Relaxed structures: I4/mcm AgAuF4(112) on R-3m KLuS2(0001)

1 cell of AgAuF4(112) on 4 of KLuS2(0001), with [11-1] along [1-100]; the film is strained by +1.4% and −1.2% in the plane and +0.5% along its normal. The learned potential PET-MAD placed the film on the substrate, for up to three pairs of terminations. DFT then relaxed up to 6 Å on each side of the interface, with the rest of the substrate held and the rest of the film rigid, and the same atoms of each slab alone.

The interface (14 Ag, 14 Au, 56 F, 12 K, 12 Lu and 24 S atoms), relaxed in r2SCAN+rVV10:
132
Lattice="-5.8923 -3.4019 0 3.9282 -6.8038 0 0 0 60.48" pbc="T T F"
K -0.019 -6.817 7.237
K -1.984 -3.416 7.237
S -1.97 -7.94 9.126
S -3.934 -4.538 9.126
S 0.002 -4.534 9.107
S -1.962 -1.132 9.107
Lu -0.021 -9.082 10.588
Lu -1.985 -5.68 10.588
Lu 1.976 -5.664 10.564
Lu 0.012 -2.262 10.564
S 0.007 -6.799 12.039
S -1.957 -3.397 12.039
S 1.955 -3.407 12.043
S -0.009 -0.005 12.043
K -1.964 -7.938 14.17
K -3.928 -4.536 14.17
K 0 -4.536 14.17
K -1.964 -1.134 14.17
S -1.964 -5.67 16.345
S 1.964 -5.67 16.345
S -3.928 -2.268 16.345
S 0 -2.268 16.345
Lu 0 -6.804 17.796
Lu -1.964 -3.402 17.796
Lu 1.964 -3.402 17.796
Lu 0 0 17.796
S -1.964 -7.938 19.247
S -3.928 -4.536 19.247
S 0 -4.536 19.247
S -1.964 -1.134 19.247
K -1.964 -5.67 21.422
K 1.964 -5.67 21.422
K -3.928 -2.268 21.422
K 0 -2.268 21.422
S -3.916 -6.797 23.575
S -0.006 -6.807 23.577
S -5.882 -3.396 23.577
S -1.97 -3.405 23.577
Lu 0.011 -4.529 25.043
Lu -1.953 -1.127 25.048
Lu -1.977 -7.944 25.075
Lu -3.94 -4.543 25.075
S 1.954 -5.671 26.449
S -0.006 -2.276 26.449
S -1.959 -5.666 26.472
S -3.927 -2.267 26.463
K 0.031 -6.811 28.583
K -1.956 -3.371 28.582
F -2.063 -1.192 29.935
F -0.419 -6.373 31.094
F -1.79 -3.989 31.09
F -0.112 -0.073 31.535
Au 0.004 -4.543 31.868
Au -1.801 -1.049 31.86
Ag -1.851 -7.945 32.064
Ag -3.868 -4.448 32.058
F -3.483 -2.02 32.188
F 1.813 -5.089 32.594
F 0.442 -2.704 32.589
F -2.256 -5.845 33.192
F -1.547 -0.909 33.798
F -1.662 -8.457 34.425
F -4.22 -4.025 34.416
F -0.314 -4.729 34.803
Au -1.991 -5.694 35.131
Ag 1.946 -5.675 35.06
Ag 0.001 -2.299 35.072
Au -3.902 -2.262 35.199
F -3.671 -6.657 35.418
F 0.335 -7.301 35.976
F -2.213 -2.879 35.962
F -0.36 -0.223 36.39
F -1.76 -5.563 37.069
F 1.636 -5.205 37.441
F 0.198 -2.821 37.496
F -4.325 -2.595 38.028
Ag -0.135 -6.888 38.344
Ag -2.081 -3.489 38.332
Au 1.836 -3.488 38.336
Au -0.131 -0.088 38.338
F 2.1 -7.791 38.64
F -2.42 -7.561 39.177
F -3.862 -5.175 39.234
F -0.466 -4.821 39.609
F -5.795 -3.356 40.288
F 0.091 -7.419 40.716
F -2.399 -2.999 40.66
F 1.46 -3.791 41.248
Ag -2.188 -8.086 41.552
Ag -4.17 -4.682 41.563
Au -0.238 -4.686 41.558
Au -2.199 -1.282 41.555
F -1.935 -5.585 41.86
F -0.563 -1.952 42.397
F 1.923 -6.371 42.453
F -4.501 -2.615 42.829
F -0.01 -4.552 43.507
F -2.506 -7.596 43.88
F -3.944 -5.213 43.935
F -2.575 -1.584 44.467
Au -2.305 -5.88 44.774
Ag 1.616 -5.877 44.782
Au -4.273 -2.48 44.777
Ag -0.33 -2.478 44.771
F 3.851 -6.781 45.079
F -0.67 -6.55 45.616
F -2.112 -4.165 45.672
F 1.284 -3.81 46.048
F -4.044 -2.346 46.727
F -0.649 -1.988 47.099
F 1.841 -6.408 47.154
F -2.674 -6.102 47.696
Au 1.54 -3.655 47.985
Au -0.435 -0.254 47.961
Ag -0.426 -7.06 48.059
Ag -2.381 -3.641 48.055
F -0.14 -4.609 48.317
F -2.137 -8.726 48.803
F -4.674 -4.285 48.773
F -2.824 -1.643 49.338
F 1.811 -3.482 49.911
F -0.924 -6.622 50.6
F -2.275 -4.294 50.608
F 3.008 -7.333 50.955
Ag -2.53 -8.323 51.185
Ag -4.552 -4.826 51.177
Au 1.338 -8.296 51.302
Au -0.522 -4.834 51.274
F -0.345 -9.262 51.598
F 1.2 -5.409 51.936
F -0.162 -3.056 51.939
F 1.566 -8.142 53.178

The strained slab of I4/mcm AgAuF4(112) alone (14 Ag, 14 Au and 56 F atoms), relaxed in r2SCAN+rVV10:
84
Lattice="-5.8923 -3.4019 0 3.9282 -6.8038 0 0 0 38.4" pbc="T T F"
F 1.91 -7.956 7.61
F -0.291 -6.265 8.877
F -1.638 -3.924 8.869
F 3.841 -6.852 9.184
Au 0.089 -4.486 9.534
Au -1.766 -1.02 9.484
Ag -1.772 -7.903 9.625
Ag -3.799 -4.387 9.618
F -3.436 -1.985 9.824
F 1.844 -5.026 10.204
F 0.505 -2.694 10.194
F -2.263 -5.842 10.854
F -1.523 -0.891 11.439
F -1.649 -8.451 12.023
F -4.212 -4.013 12.015
F -0.321 -4.729 12.466
Ag 1.954 -5.68 12.709
Ag -0.003 -2.286 12.72
Au -1.997 -5.693 12.784
Au -3.906 -2.262 12.812
F -3.672 -6.654 13.067
F 0.316 -7.315 13.613
F -2.238 -2.884 13.6
F -0.367 -0.227 14.045
F -1.768 -5.566 14.724
F 1.628 -5.209 15.096
F 0.19 -2.825 15.152
F -4.333 -2.599 15.684
Ag -0.142 -6.892 15.999
Ag -2.088 -3.492 15.987
Au 1.829 -3.492 15.991
Au -0.138 -0.092 15.994
F 2.093 -7.795 16.296
F -2.427 -7.564 16.832
F -3.87 -5.179 16.889
F -0.474 -4.825 17.265
F -5.803 -3.36 17.943
F -2.407 -3.003 18.316
F 0.084 -7.423 18.371
F 1.453 -3.795 18.903
Ag -2.195 -8.09 19.207
Ag -4.177 -4.686 19.218
Au -0.245 -4.69 19.213
Au -2.206 -1.286 19.21
F -1.942 -5.589 19.515
F 1.916 -6.375 20.108
F -0.57 -1.956 20.052
F -4.509 -2.618 20.484
F -0.017 -4.556 21.163
F -2.514 -7.6 21.535
F -3.951 -5.216 21.59
F -2.582 -1.588 22.122
Au -2.313 -5.883 22.43
Ag 1.608 -5.881 22.438
Au -4.28 -2.483 22.432
Ag -0.338 -2.482 22.426
F 3.843 -6.784 22.734
F -0.677 -6.554 23.271
F -2.119 -4.168 23.327
F 1.277 -3.814 23.703
F -4.052 -2.35 24.382
F 1.834 -6.412 24.809
F -0.656 -1.992 24.754
F -2.682 -6.106 25.351
Au 1.532 -3.659 25.64
Au -0.443 -0.258 25.616
Ag -0.433 -7.064 25.714
Ag -2.388 -3.645 25.71
F -0.147 -4.613 25.972
F -4.682 -4.288 26.428
F -2.145 -8.73 26.458
F -2.831 -1.647 26.993
F 1.804 -3.486 27.566
F -0.931 -6.625 28.256
F -2.282 -4.298 28.263
F 3 -7.337 28.61
Ag -2.538 -8.326 28.84
Ag -4.559 -4.83 28.832
Au -0.529 -4.838 28.929
Au 1.331 -8.299 28.957
F -0.352 -9.266 29.253
F 1.193 -5.412 29.591
F -0.169 -3.06 29.594
F 1.558 -8.145 30.834
